Relaxed structures from a DFT study of an adatom of Sb on free-standing monolayer h-BN

They can include metastable forms and reference structures, such as a clean host or a free molecule. Learned potentials proposed many of the starting structures, and made any amorphous part.

A slab (B81N81Sb, net moment 1 μB), relaxed in HSE06:
163
Lattice="22.4557 0 0 -11.2278 19.4472 0 0 0 16" pbc="T T F"
N -2.496 10.084 6.543
N -0.001 10.084 6.547
B -3.743 10.804 6.545
B -1.248 10.804 6.54
N -3.744 12.245 6.543
N -1.248 12.245 6.535
N 1.247 12.245 6.549
B -2.496 12.965 6.539
B 0 12.965 6.541
N -2.496 14.406 6.543
N 0 14.406 6.545
B -1.248 15.126 6.546
B 4.99 0.001 6.649
B 7.485 0 6.59
B 9.98 0 6.57
B 12.475 0 6.591
B 14.97 0 6.65
N 4.99 1.441 6.647
N 7.485 1.441 6.593
N 9.98 1.441 6.574
N 12.475 1.441 6.592
N 14.97 1.441 6.646
B 6.237 2.161 6.616
B 8.732 2.161 6.582
B 11.227 2.161 6.58
B 13.722 2.161 6.612
N 3.743 3.602 6.649
N 6.237 3.602 6.609
N 8.732 3.602 6.582
N 11.228 3.601 6.579
N 13.723 3.601 6.602
N 16.218 3.601 6.645
B 4.99 4.322 6.621
B 7.485 4.322 6.593
B 9.98 4.322 6.579
B 12.475 4.322 6.586
B 14.97 4.322 6.613
B 17.465 4.322 6.649
N -2.495 5.761 6.63
N 0 5.762 6.63
N 2.495 5.763 6.62
N 4.99 5.762 6.605
N 7.485 5.762 6.59
N 9.98 5.762 6.579
N 12.475 5.762 6.58
N 14.97 5.762 6.592
N 17.465 5.762 6.612
B -3.743 6.482 6.604
B -1.248 6.482 6.613
B 1.247 6.483 6.61
B 3.742 6.483 6.604
B 6.237 6.483 6.595
B 8.732 6.483 6.586
B 11.227 6.483 6.58
B 13.723 6.483 6.581
B 16.218 6.482 6.591
N -3.743 7.922 6.572
N -1.248 7.923 6.576
N 1.247 7.923 6.581
N 3.742 7.923 6.587
N 6.237 7.923 6.592
N 8.732 7.923 6.591
N 11.228 7.923 6.585
N 13.723 7.923 6.575
N 16.218 7.923 6.571
B -4.991 8.643 6.563
B -2.495 8.643 6.563
B 0 8.643 6.567
B 2.495 8.643 6.577
B 4.99 8.643 6.589
B 7.485 8.643 6.597
B 9.98 8.643 6.596
B 12.475 8.643 6.584
B 14.97 8.643 6.571
N -4.991 10.084 6.551
N 2.495 10.084 6.565
N 4.99 10.084 6.589
N 7.485 10.084 6.609
N 9.98 10.084 6.613
N 12.475 10.084 6.597
N 14.97 10.084 6.571
B -6.238 10.804 6.563
B 1.247 10.804 6.552
B 3.742 10.804 6.578
B 6.237 10.804 6.607
B 8.732 10.804 6.625
B 11.227 10.804 6.62
B 13.722 10.804 6.593
N -6.239 12.245 6.57
N 3.742 12.245 6.584
N 6.237 12.244 6.624
N 13.722 12.245 6.613
B -7.486 12.965 6.603
B -4.991 12.965 6.56
B 2.495 12.965 6.57
B 4.99 12.965 6.614
N -7.487 14.406 6.627
N -4.992 14.406 6.571
N 2.495 14.406 6.579
N 4.99 14.406 6.634
B -6.239 15.126 6.608
B -3.744 15.126 6.56
B 1.247 15.126 6.565
B 3.742 15.126 6.616
N -6.239 16.567 6.626
N -3.744 16.567 6.569
N -1.248 16.567 6.552
N 1.248 16.567 6.574
N 3.743 16.567 6.632
B -4.991 17.287 6.601
B -2.496 17.287 6.562
B 0 17.287 6.564
B 2.495 17.287 6.606
N -4.991 18.727 6.61
N -2.496 18.727 6.569
N 0 18.727 6.571
N 2.495 18.727 6.613
B 2.498 0.002 6.747
B 17.461 0.001 6.743
N 2.496 1.442 6.726
N 17.465 1.441 6.727
B 1.25 2.164 6.732
B 3.743 2.162 6.675
B 16.216 2.162 6.673
B 18.71 2.164 6.743
N -1.248 3.601 6.71
N 1.248 3.603 6.681
N 18.713 3.601 6.689
B -2.495 4.322 6.679
B 0.001 4.322 6.676
B 2.496 4.323 6.65
N 8.732 12.244 6.653
N 11.227 12.244 6.652
B 7.484 12.964 6.655
B 9.98 12.964 6.679
B 12.475 12.964 6.652
N 7.484 14.404 6.685
N 9.98 14.404 6.73
N 12.475 14.405 6.693
B -8.734 15.125 6.68
B 6.237 15.125 6.679
B 8.731 15.122 6.736
N -8.735 16.567 6.716
N 6.238 16.567 6.713
B -7.486 17.287 6.679
B 4.989 17.286 6.681
N -7.485 18.728 6.689
N 4.99 18.727 6.69
N 0.002 1.447 6.79
N 19.96 1.442 6.812
B -1.245 2.165 6.78
B 11.228 15.122 6.75
N 8.728 16.562 6.791
N 11.229 16.563 6.826
B -9.978 17.285 6.797
B 7.483 17.282 6.781
N -9.977 18.728 6.823
N 7.484 18.727 6.81
B 0.024 0.02 6.942
B 19.937 0.013 6.906
B 9.975 17.256 6.94
N 9.981 18.727 7.076
Sb 10.078 18.678 9.465

A slab (B81N81Sb, net moment 1 μB), relaxed in HSE06:
163
Lattice="22.4557 0 0 -11.2278 19.4472 0 0 0 16" pbc="T T F"
B 7.485 0 6.62
B 9.98 0 6.613
B 12.475 0 6.622
B 14.97 0 6.642
N 7.485 1.44 6.616
N 9.98 1.44 6.605
N 12.475 1.44 6.612
N 14.97 1.44 6.632
B 6.238 2.161 6.633
B 8.732 2.161 6.606
B 11.227 2.161 6.602
B 13.722 2.161 6.615
B 16.216 2.161 6.645
N 6.238 3.601 6.627
N 8.732 3.601 6.598
N 11.227 3.601 6.592
N 13.723 3.601 6.602
N 16.218 3.601 6.633
B 4.99 4.322 6.649
B 7.485 4.322 6.607
B 9.98 4.321 6.59
B 12.475 4.321 6.591
B 14.97 4.321 6.609
N 4.99 5.762 6.629
N 7.485 5.762 6.599
N 9.98 5.762 6.583
N 12.475 5.762 6.581
N 14.97 5.762 6.595
N 17.465 5.762 6.628
B -3.744 6.482 6.636
B 3.743 6.483 6.637
B 6.237 6.482 6.609
B 8.732 6.482 6.588
B 11.227 6.482 6.579
B 13.722 6.482 6.583
B 16.217 6.482 6.603
N -3.743 7.922 6.612
N -1.248 7.922 6.636
N 1.247 7.922 6.638
N 3.742 7.923 6.623
N 6.237 7.923 6.603
N 8.732 7.923 6.585
N 11.227 7.923 6.575
N 13.722 7.923 6.576
N 16.218 7.922 6.589
B -4.991 8.643 6.595
B -2.496 8.643 6.618
B 0 8.643 6.632
B 2.495 8.643 6.627
B 4.99 8.643 6.612
B 7.485 8.643 6.594
B 9.98 8.643 6.581
B 12.475 8.643 6.575
B 14.97 8.643 6.579
N -4.991 10.083 6.588
N -2.496 10.083 6.607
N -0.001 10.083 6.622
N 2.494 10.083 6.623
N 4.99 10.084 6.613
N 7.485 10.084 6.598
N 9.98 10.084 6.585
N 12.475 10.084 6.577
N 14.97 10.083 6.577
B -6.238 10.804 6.582
B -3.743 10.804 6.596
B -1.248 10.803 6.614
B 1.247 10.804 6.624
B 3.742 10.804 6.621
B 6.237 10.804 6.609
B 8.732 10.804 6.596
B 11.227 10.804 6.585
B 13.722 10.804 6.579
N -6.238 12.244 6.586
N -3.743 12.244 6.597
N -1.248 12.244 6.614
N 1.247 12.244 6.626
N 3.742 12.244 6.627
N 6.237 12.244 6.619
N 8.732 12.244 6.607
N 11.227 12.244 6.598
N 13.722 12.244 6.588
B -7.486 12.965 6.594
B -4.991 12.965 6.595
B -2.496 12.964 6.607
B -0.001 12.964 6.623
B 2.494 12.964 6.631
B 4.99 12.964 6.629
B 7.485 12.964 6.621
B 9.98 12.964 6.612
B 12.475 12.964 6.603
N -7.486 14.405 6.61
N -4.991 14.405 6.603
N -2.496 14.405 6.611
N -0.001 14.405 6.626
N 2.494 14.405 6.636
N 4.99 14.405 6.639
N 7.485 14.405 6.636
N 9.98 14.405 6.635
N 12.475 14.405 6.628
B -8.734 15.125 6.634
B -6.239 15.126 6.614
B -3.744 15.126 6.61
B -1.248 15.125 6.62
B 1.247 15.125 6.633
B 3.742 15.125 6.642
B 6.237 15.125 6.645
B 8.732 15.124 6.647
N -6.239 16.567 6.63
N -3.744 16.566 6.616
N -1.248 16.566 6.621
N 1.247 16.566 6.634
N 3.742 16.566 6.646
B -4.991 17.287 6.626
B -2.496 17.286 6.617
B -0.001 17.286 6.625
B 2.494 17.286 6.639
N -4.991 18.727 6.632
N -2.496 18.727 6.615
N -0.001 18.727 6.62
N 2.495 18.727 6.634
B 4.99 0.001 6.659
B 17.464 0 6.678
N 4.991 1.44 6.658
N 17.465 1.44 6.672
B 3.745 2.162 6.704
B 18.708 2.161 6.708
N 3.743 3.602 6.691
N 18.712 3.601 6.697
B 2.497 4.324 6.704
B 17.464 4.322 6.652
B 19.957 4.323 6.718
N -2.496 5.761 6.67
N -0.001 5.761 6.69
N 2.495 5.763 6.661
B -1.248 6.482 6.667
B 1.248 6.482 6.664
B 11.227 15.124 6.652
N -8.734 16.566 6.667
N 6.237 16.566 6.659
N 8.732 16.565 6.672
N 11.227 16.565 6.696
B -7.486 17.286 6.662
B 4.989 17.286 6.656
B 7.484 17.285 6.678
B 9.978 17.282 6.706
B 12.475 17.283 6.716
N -7.487 18.727 6.686
N 4.99 18.727 6.657
N 7.485 18.727 6.698
B 8.729 19.444 6.747
B 2.499 0.002 6.754
N 2.501 1.44 6.767
N 19.957 1.44 6.759
N -1.249 3.601 6.788
N 1.249 3.607 6.764
B 0.004 4.324 6.755
N -9.981 18.726 6.788
N 9.977 18.724 6.755
B 1.274 2.177 6.918
B 21.182 2.171 6.875
B 11.223 19.419 6.877
N 0 1.44 7.036
Sb 0.099 1.477 9.425

A slab (B81N81Sb, charge -1, net moment 2 μB), relaxed in HSE06:
163
Lattice="22.4557 0 0 -11.2278 19.4472 0 0 0 16" pbc="T T F"
N -1.245 3.605 6.123
N 1.256 3.605 6.124
N 3.749 3.606 6.149
B 2.493 4.325 6.148
N 0.006 5.771 6.122
N 2.5 5.768 6.144
B -1.236 6.482 6.149
B 1.247 6.482 6.146
N -1.242 7.929 6.148
N 1.253 7.93 6.144
B 0.006 0.014 6.173
B 2.499 0.011 6.17
B 4.994 0.008 6.175
B 7.49 0.006 6.181
B 9.986 0.006 6.187
B 12.481 0.006 6.191
B 14.977 0.006 6.192
B 17.473 0.008 6.187
B 19.968 0.011 6.178
N 0.006 1.447 6.154
N 2.502 1.446 6.154
N 4.997 1.446 6.167
N 7.492 1.446 6.178
N 9.986 1.446 6.185
N 12.481 1.446 6.19
N 14.975 1.445 6.189
N 17.47 1.446 6.181
N 19.965 1.446 6.162
B -1.24 2.174 6.156
B 1.251 2.174 6.153
B 3.744 2.169 6.161
B 6.241 2.167 6.173
B 8.737 2.166 6.183
B 11.233 2.166 6.189
B 13.73 2.166 6.191
B 16.226 2.167 6.187
B 18.723 2.169 6.173
N 6.244 3.606 6.169
N 8.739 3.606 6.18
N 11.233 3.606 6.187
N 13.728 3.606 6.189
N 16.223 3.606 6.182
N 18.718 3.606 6.16
B -2.482 4.325 6.154
B 0.005 4.327 6.213
B 4.99 4.326 6.163
B 7.488 4.326 6.176
B 9.985 4.326 6.184
B 12.482 4.326 6.189
B 14.979 4.326 6.187
B 17.477 4.326 6.176
N -2.489 5.767 6.15
N 4.995 5.767 6.162
N 7.491 5.767 6.174
N 9.986 5.767 6.182
N 12.481 5.767 6.186
N 14.976 5.767 6.184
N 17.472 5.767 6.173
B -3.729 6.484 6.169
B 3.741 6.484 6.16
B 6.238 6.486 6.171
B 8.736 6.487 6.18
B 11.233 6.487 6.185
B 13.731 6.487 6.186
B 16.229 6.486 6.181
N -3.736 7.928 6.167
N 3.748 7.928 6.16
N 6.243 7.928 6.172
N 8.738 7.928 6.179
N 11.233 7.928 6.184
N 13.729 7.928 6.184
N 16.224 7.928 6.179
B -4.98 8.646 6.176
B -2.485 8.645 6.165
B 0.006 8.644 6.156
B 2.497 8.645 6.16
B 4.991 8.646 6.17
B 7.488 8.647 6.178
B 9.985 8.648 6.183
B 12.482 8.648 6.185
B 14.979 8.647 6.183
N -4.984 10.089 6.176
N -2.489 10.09 6.168
N 0.006 10.091 6.162
N 2.5 10.09 6.165
N 4.995 10.089 6.172
N 7.49 10.089 6.179
N 9.986 10.089 6.183
N 12.481 10.089 6.184
N 14.977 10.089 6.182
B -6.23 10.808 6.181
B -3.734 10.808 6.176
B -1.241 10.807 6.17
B 1.252 10.807 6.169
B 3.746 10.808 6.173
B 6.241 10.808 6.179
B 8.737 10.809 6.183
B 11.233 10.81 6.185
B 13.73 10.809 6.184
N -6.232 12.25 6.181
N -3.737 12.251 6.177
N -1.242 12.251 6.174
N 1.253 12.251 6.174
N 3.748 12.251 6.177
N 6.243 12.25 6.181
N 8.738 12.25 6.184
N 11.233 12.25 6.184
N 13.729 12.25 6.183
B -7.479 12.971 6.183
B -4.983 12.97 6.181
B -2.489 12.97 6.179
B 0.006 12.969 6.178
B 2.5 12.969 6.18
B 4.995 12.97 6.183
B 7.49 12.971 6.185
B 9.986 12.972 6.186
B 12.481 12.972 6.185
N -7.479 14.411 6.182
N -4.984 14.411 6.181
N -2.489 14.411 6.181
N 0.006 14.412 6.181
N 2.5 14.411 6.183
N 4.995 14.411 6.186
N 7.49 14.411 6.186
N 9.986 14.412 6.185
N 12.481 14.412 6.184
B -8.727 15.134 6.184
B -6.232 15.133 6.183
B -3.737 15.131 6.183
B -1.242 15.131 6.184
B 1.253 15.131 6.185
B 3.748 15.131 6.187
B 6.243 15.133 6.188
B 8.738 15.134 6.188
B 11.233 15.135 6.186
N -8.727 16.572 6.18
N -6.231 16.572 6.18
N -3.736 16.572 6.182
N -1.242 16.572 6.185
N 1.253 16.572 6.187
N 3.748 16.572 6.189
N 6.243 16.572 6.189
N 8.738 16.572 6.186
N 11.233 16.573 6.183
B -9.975 17.297 6.181
B -7.48 17.295 6.18
B -4.985 17.293 6.182
B -2.49 17.292 6.185
B 0.006 17.292 6.188
B 2.501 17.292 6.191
B 4.996 17.293 6.191
B 7.491 17.295 6.188
B 9.986 17.297 6.184
N -9.974 18.733 6.172
N -7.479 18.733 6.173
N -4.984 18.732 6.178
N -2.489 18.732 6.184
N 0.006 18.732 6.188
N 2.5 18.732 6.191
N 4.995 18.732 6.19
N 7.49 18.733 6.184
N 9.986 18.733 6.176
Sb -0.012 4.332 9.878

A slab (B81N81Sb, charge +1, net moment 2 μB), relaxed in rev-vdW-DF2:
163
Lattice="22.5838 0 0 -11.2919 19.5581 0 0 0 16" pbc="T T F"
B 10.038 0.001 6.596
B 12.546 0.001 6.596
N 10.037 1.45 6.599
N 12.547 1.45 6.599
B 8.786 2.175 6.622
B 11.292 2.175 6.591
B 13.798 2.175 6.622
N 8.783 3.623 6.613
N 11.292 3.623 6.582
N 13.801 3.623 6.613
B 7.533 4.349 6.639
B 10.039 4.348 6.586
B 12.545 4.348 6.585
B 15.051 4.349 6.639
N 7.529 5.796 6.619
N 10.037 5.795 6.571
N 12.546 5.795 6.571
N 15.055 5.796 6.617
B 6.278 6.522 6.639
B 8.785 6.521 6.583
B 11.292 6.52 6.561
B 13.799 6.521 6.582
B 16.305 6.522 6.638
N 6.274 7.968 6.612
N 8.783 7.968 6.571
N 11.292 7.968 6.554
N 13.801 7.968 6.57
N 16.309 7.968 6.611
B -5.022 8.694 6.62
B 5.022 8.694 6.621
B 7.53 8.693 6.584
B 10.038 8.692 6.56
B 12.546 8.692 6.56
B 15.054 8.693 6.583
N -5.019 10.141 6.596
N -2.51 10.14 6.612
N 0 10.139 6.619
N 2.51 10.14 6.613
N 5.019 10.141 6.597
N 7.529 10.141 6.581
N 10.037 10.141 6.57
N 12.546 10.141 6.569
N 15.055 10.141 6.579
B -6.275 10.865 6.588
B -3.765 10.866 6.594
B -1.255 10.866 6.599
B 1.255 10.866 6.599
B 3.765 10.866 6.595
B 6.275 10.865 6.589
B 8.783 10.863 6.584
B 11.292 10.863 6.581
B 13.8 10.863 6.583
N -6.274 12.314 6.596
N -3.765 12.314 6.58
N -1.255 12.313 6.571
N 1.255 12.313 6.571
N 3.765 12.314 6.582
N 6.274 12.314 6.597
N 8.783 12.313 6.611
N 11.292 12.313 6.616
N 13.801 12.313 6.61
B -7.528 13.035 6.619
B -5.019 13.038 6.594
B -2.51 13.039 6.571
B 0 13.039 6.563
B 2.51 13.039 6.572
B 5.019 13.038 6.595
B 7.528 13.035 6.62
B 10.037 13.033 6.637
B 12.547 13.033 6.636
N -5.02 14.488 6.612
N -2.51 14.488 6.571
N 0 14.488 6.555
N 2.51 14.488 6.572
N 5.02 14.488 6.613
B -3.764 15.211 6.599
B -1.255 15.212 6.563
B 1.255 15.212 6.564
B 3.764 15.211 6.6
N -3.766 16.662 6.62
N -1.255 16.661 6.572
N 1.255 16.661 6.572
N 3.766 16.662 6.621
B -2.509 17.385 6.6
B 0 17.385 6.573
B 2.509 17.385 6.601
N -2.51 18.835 6.614
N 0 18.835 6.583
N 2.51 18.835 6.614
B 7.531 0.001 6.656
B 15.053 0.001 6.656
N 15.055 1.45 6.661
N 7.529 1.45 6.661
B 6.282 2.176 6.704
B 16.302 2.176 6.703
N 6.275 3.623 6.692
N 16.308 3.623 6.691
B 5.029 4.352 6.725
B 17.555 4.352 6.724
N 5.021 5.796 6.692
N 17.563 5.796 6.69
B 3.771 6.525 6.703
B 18.813 6.525 6.701
N -3.765 7.968 6.658
N -1.255 7.966 6.693
N 1.255 7.966 6.693
N 3.765 7.968 6.66
B -2.512 8.695 6.653
B 0 8.695 6.669
B 2.512 8.695 6.654
N -7.529 14.486 6.658
N 7.529 14.486 6.659
N 10.037 14.485 6.69
N 12.546 14.485 6.689
B -6.273 15.209 6.654
B 6.273 15.209 6.655
B 8.781 15.203 6.702
B 11.292 15.2 6.723
B 13.803 15.203 6.701
N -6.275 16.661 6.694
N 6.275 16.661 6.694
B -5.017 17.384 6.67
B 5.017 17.384 6.67
N -5.02 18.835 6.695
N 5.02 18.835 6.695
B 5.026 0 6.752
B 17.558 0 6.752
N 5.021 1.45 6.759
N 17.563 1.45 6.759
B 3.782 2.18 6.808
B 18.801 2.18 6.808
N 3.767 3.624 6.791
N 18.816 3.624 6.79
B 2.525 4.359 6.808
B 20.059 4.359 6.807
N -2.512 5.796 6.757
N 0 5.793 6.795
N 2.512 5.796 6.758
B -1.259 6.526 6.75
B 1.259 6.526 6.751
N -8.783 16.658 6.758
N 8.783 16.658 6.758
N 11.292 16.657 6.789
B -7.524 17.378 6.751
B 7.524 17.378 6.751
B 10.034 17.366 6.807
B 12.55 17.366 6.807
N -7.529 18.835 6.796
N 7.529 18.835 6.796
N 2.513 1.45 6.885
N 20.07 1.45 6.884
N -1.258 3.625 6.884
N 1.258 3.625 6.884
B 0 4.361 6.859
N -10.036 18.829 6.885
N 10.036 18.829 6.885
B -8.77 19.551 6.86
B 8.77 19.551 6.86
B 1.298 2.198 6.955
B 21.286 2.198 6.954
B 11.292 19.508 6.955
N 0 1.449 7.173
Sb 0 1.449 9.446

A slab (B144N144Sb, charge +1, net moment 2 μB), relaxed in r2SCAN+rVV10:
289
Lattice="29.9931 0 0 -14.9966 25.9748 0 0 0 16" pbc="T T F"
B 10 0.001 6.641
B 12.498 0.001 6.63
B 14.997 0.001 6.628
B 17.495 0.001 6.63
B 19.993 0.001 6.64
N 9.998 1.444 6.639
N 12.497 1.444 6.629
N 14.997 1.444 6.627
N 17.496 1.444 6.629
N 19.995 1.444 6.639
B 8.753 2.167 6.65
B 11.25 2.166 6.632
B 13.748 2.166 6.627
B 16.245 2.166 6.627
B 18.743 2.166 6.632
B 21.24 2.167 6.649
N 8.749 3.609 6.645
N 11.248 3.609 6.63
N 13.747 3.608 6.627
N 16.246 3.608 6.626
N 18.745 3.609 6.629
N 21.244 3.609 6.644
B 10.002 4.332 6.634
B 12.499 4.331 6.627
B 14.997 4.331 6.626
B 17.494 4.331 6.627
B 19.991 4.332 6.633
N 7.5 5.773 6.647
N 9.999 5.773 6.631
N 12.498 5.773 6.626
N 14.997 5.773 6.626
N 17.495 5.773 6.626
N 19.994 5.773 6.63
N 22.493 5.773 6.647
B 8.753 6.497 6.635
B 11.25 6.496 6.627
B 13.748 6.495 6.626
B 16.245 6.495 6.626
B 18.743 6.496 6.626
B 21.24 6.497 6.634
N 6.25 7.937 6.645
N 8.75 7.938 6.631
N 11.248 7.937 6.626
N 13.747 7.937 6.627
N 16.246 7.937 6.626
N 18.745 7.937 6.626
N 21.243 7.938 6.63
N 23.743 7.937 6.644
B -5.004 8.662 6.649
B 5.004 8.662 6.649
B 7.503 8.661 6.634
B 10.001 8.66 6.627
B 12.499 8.659 6.626
B 14.997 8.659 6.626
B 17.494 8.659 6.626
B 19.992 8.66 6.626
B 22.491 8.661 6.633
N -5 10.101 6.638
N 5 10.101 6.639
N 7.5 10.102 6.63
N 9.999 10.102 6.626
N 12.498 10.101 6.626
N 14.997 10.101 6.626
N 17.495 10.101 6.626
N 19.994 10.102 6.625
N 22.494 10.102 6.629
B -6.251 10.824 6.631
B -3.751 10.824 6.64
B -1.251 10.824 6.648
B 1.251 10.824 6.648
B 3.751 10.824 6.64
B 6.251 10.824 6.632
B 8.75 10.824 6.627
B 11.249 10.823 6.626
B 13.747 10.823 6.626
B 16.246 10.823 6.626
B 18.744 10.823 6.625
B 21.243 10.824 6.626
N -6.249 12.266 6.628
N -3.75 12.265 6.633
N -1.25 12.264 6.637
N 1.25 12.264 6.638
N 3.75 12.265 6.633
N 6.249 12.266 6.629
N 8.749 12.266 6.626
N 11.248 12.266 6.626
N 13.747 12.265 6.626
N 16.246 12.265 6.626
N 18.745 12.266 6.626
N 21.244 12.266 6.626
B -7.5 12.987 6.627
B -5 12.988 6.629
B -2.5 12.988 6.633
B 0 12.988 6.635
B 2.5 12.988 6.633
B 5 12.988 6.63
B 7.5 12.987 6.627
B 9.999 12.987 6.626
B 12.498 12.986 6.626
B 14.997 12.986 6.626
B 17.495 12.986 6.626
B 19.994 12.987 6.626
N -7.499 14.43 6.627
N -4.999 14.43 6.628
N -2.5 14.429 6.63
N 0 14.429 6.631
N 2.5 14.429 6.63
N 4.999 14.43 6.629
N 7.499 14.43 6.627
N 9.998 14.43 6.627
N 12.497 14.429 6.626
N 14.997 14.429 6.626
N 17.496 14.429 6.626
N 19.995 14.43 6.626
B 11.248 15.149 6.627
B 13.747 15.148 6.627
B 16.246 15.148 6.627
B 18.745 15.149 6.627
B -8.749 15.151 6.627
B -6.249 15.151 6.627
B -3.75 15.152 6.629
B -1.25 15.152 6.63
B 1.25 15.152 6.63
B 3.75 15.152 6.629
B 6.249 15.151 6.628
B 8.749 15.151 6.627
N -8.749 16.594 6.629
N -6.249 16.595 6.628
N -3.75 16.595 6.629
N -1.25 16.594 6.629
N 1.25 16.594 6.63
N 3.75 16.595 6.629
N 6.249 16.595 6.629
N 8.749 16.594 6.629
N 11.248 16.594 6.63
N 13.747 16.593 6.63
N 16.246 16.593 6.63
N 18.745 16.594 6.629
B -9.998 17.313 6.632
B -7.499 17.315 6.63
B -4.999 17.316 6.629
B -2.5 17.316 6.629
B 0 17.316 6.629
B 2.5 17.316 6.629
B 4.999 17.316 6.629
B 7.499 17.315 6.63
B 9.998 17.313 6.632
B 12.497 17.312 6.634
B 14.997 17.311 6.635
B 17.496 17.312 6.634
N -9.999 18.759 6.639
N -7.5 18.76 6.633
N -5 18.76 6.63
N -2.5 18.76 6.63
N 0 18.76 6.629
N 2.5 18.76 6.63
N 5 18.76 6.63
N 7.5 18.76 6.634
N 9.999 18.759 6.639
N 12.498 18.758 6.645
N 14.997 18.757 6.647
N 17.496 18.758 6.644
B -11.247 19.475 6.649
B -8.748 19.478 6.64
B -6.249 19.48 6.633
B -3.749 19.481 6.63
B -1.25 19.481 6.629
B 1.25 19.481 6.629
B 3.749 19.481 6.63
B 6.249 19.48 6.634
B 8.748 19.478 6.641
B 11.247 19.475 6.649
N -6.25 20.925 6.638
N -3.75 20.925 6.631
N -1.25 20.925 6.63
N 1.25 20.925 6.63
N 3.75 20.925 6.631
N 6.25 20.925 6.638
B -7.498 21.644 6.648
B -4.999 21.645 6.635
B -2.499 21.646 6.63
B 0 21.646 6.629
B 2.499 21.646 6.63
B 4.999 21.645 6.635
B 7.498 21.644 6.648
N -5 23.09 6.638
N -2.5 23.09 6.63
N 0 23.089 6.629
N 2.5 23.09 6.63
N 5 23.09 6.638
B -6.247 23.81 6.648
B -3.748 23.811 6.634
B -1.249 23.811 6.629
B 1.249 23.811 6.629
B 3.748 23.811 6.633
B 6.247 23.81 6.648
N -3.75 25.254 6.634
N -1.25 25.254 6.629
N 1.25 25.254 6.629
N 3.75 25.254 6.633
B 5.007 0 6.723
B 7.503 0.001 6.669
B 22.49 0.001 6.668
B 24.987 0 6.723
N 5 1.445 6.724
N 7.499 1.445 6.668
N 22.494 1.445 6.667
N 24.993 1.445 6.724
B 6.258 2.168 6.689
B 23.735 2.168 6.689
N 3.752 3.609 6.746
N 6.251 3.609 6.682
N 23.742 3.609 6.681
N 26.241 3.609 6.746
B 5.01 4.336 6.701
B 7.506 4.333 6.656
B 22.487 4.333 6.656
B 24.983 4.336 6.701
N -2.502 5.773 6.724
N 2.502 5.773 6.724
N 5.001 5.773 6.682
N 24.992 5.773 6.681
B -1.254 6.5 6.723
B 1.254 6.5 6.723
B 3.757 6.5 6.689
B 6.256 6.498 6.656
B 23.737 6.498 6.656
B 26.236 6.5 6.689
N -3.751 7.937 6.667
N -1.25 7.934 6.69
N 1.25 7.934 6.69
N 3.751 7.937 6.668
B -2.503 8.661 6.668
B 0 8.661 6.679
B 2.503 8.661 6.669
N -2.5 10.1 6.651
N 0 10.099 6.657
N 2.5 10.1 6.651
B 13.747 19.473 6.656
B 16.247 19.473 6.656
N -11.248 20.923 6.667
N -8.75 20.924 6.651
N 8.75 20.924 6.651
N 11.248 20.923 6.668
N 13.747 20.921 6.681
N 16.246 20.921 6.681
B -9.997 21.641 6.669
B 9.997 21.641 6.669
B 12.496 21.636 6.689
B 14.997 21.632 6.701
B 17.497 21.636 6.689
N -12.498 23.086 6.724
N -10 23.089 6.69
N -7.501 23.09 6.657
N 7.501 23.09 6.657
N 10 23.089 6.69
N 12.498 23.086 6.724
N 14.997 23.085 6.746
B -11.244 23.803 6.723
B -8.745 23.809 6.679
B 8.745 23.809 6.679
B 11.244 23.803 6.723
N -8.75 25.255 6.69
N -6.25 25.255 6.651
N 6.25 25.255 6.651
N 8.75 25.255 6.69
N 2.502 1.444 6.831
N 27.491 1.444 6.831
B 3.768 2.172 6.761
B 26.225 2.172 6.761
N -1.252 3.61 6.831
N 1.252 3.61 6.831
B 0 4.344 6.809
B 2.515 4.342 6.761
B 27.478 4.342 6.761
N 0 5.77 6.755
B 13.744 23.79 6.761
B 16.249 23.79 6.761
N -13.746 25.25 6.831
N -11.25 25.255 6.755
N 11.25 25.255 6.755
N 13.746 25.25 6.831
B -12.485 25.968 6.809
B 12.485 25.968 6.809
B 1.295 2.19 6.901
B 28.699 2.19 6.901
B 14.997 25.923 6.901
N 0 1.443 7.133
Sb 0 1.443 9.375
